Relaxed structures: CrPd4Au4

One point defect at a time was put into CrPd4Au4: Cr-on-Pd antisite; Cr-on-Au antisite; B interstitial. The perfect cell has 27 atoms. Its lattice was held, and the atoms relaxed.

CrPd4Au4 (I4/mmm), spin-polarized, not the ground state, relaxed in PBEsol:
{"group": "I4/mmm", "cell": {"a": 8.448, "c": 3.904}, "sites": [["Au", "8i", 0, 0.3272, 0], ["Cr", "2a", 0, 0, 0], ["Pd", "8h", 0.1623, 0.1623, 0.5]]}

A neutral Cr-on-Pd antisite in CrPd4Au4 (I4/mmm), 27-atom cell, spin-polarized, not the ground state, relaxed in PBEsol:
{"group": "Fmm2", "cell": {"a": 11.713, "b": 11.947, "c": 11.947}, "sites": [["Au", "8c", 0, 0.1657, 0.8373], ["Au", "8c", 0, 0.1659, 0.1626], ["Au", "16e", 0.1667, 0.161, 0.6633], ["Au", "16e", 0.1667, 0.1633, 0.3363], ["Cr", "4a", 0, 0, 0.0004], ["Cr", "4a", 0, 0, 0.672], ["Cr", "8d", 0.1739, 0, 0.4966], ["Pd", "4a", 0, 0, 0.3356], ["Pd", "8c", 0, 0.1524, 0.5037], ["Pd", "8d", 0.1636, 0, 0.8359], ["Pd", "8d", 0.1646, 0, 0.1613], ["Pd", "16e", 0.1656, 0.1639, 0.9998]]}

A neutral Cr-on-Au antisite in CrPd4Au4 (I4/mmm), 27-atom cell, spin-polarized, not the ground state, relaxed in PBEsol:
{"group": "Imm2", "cell": {"a": 8.448, "b": 11.713, "c": 8.448}, "sites": [["Au", "2a", 0, 0, 0.3309], ["Au", "4c", 0.1721, 0.5, 0.5022], ["Au", "4d", 0, 0.332, 0.6749], ["Au", "4d", 0, 0.3344, 0.3273], ["Au", "8e", 0.1717, 0.1665, 0.4999], ["Cr", "2a", 0, 0, 0.005], ["Cr", "2a", 0, 0, 0.6688], ["Cr", "4d", 0, 0.3325, 0.0002], ["Pd", "4c", 0.1621, 0.5, 0.8385], ["Pd", "4c", 0.1654, 0.5, 0.1615], ["Pd", "8e", 0.16, 0.1607, 0.8346], ["Pd", "8e", 0.1623, 0.1675, 0.162]]}

A neutral B interstitial in CrPd4Au4 (I4/mmm), 27-atom cell, spin-polarized, not the ground state, relaxed in PBEsol:
{"group": "I4/mmm", "cell": {"a": 8.448, "c": 11.713}, "sites": [["Au", "8j", 0, 0.3288, 0.5], ["Au", "16n", 0, 0.3273, 0.1682], ["B", "2a", 0, 0, 0], ["Cr", "2b", 0, 0, 0.5], ["Cr", "4e", 0, 0, 0.1849], ["Pd", "8h", 0.1677, 0.1677, 0], ["Pd", "16m", 0.1632, 0.1632, 0.3347]]}
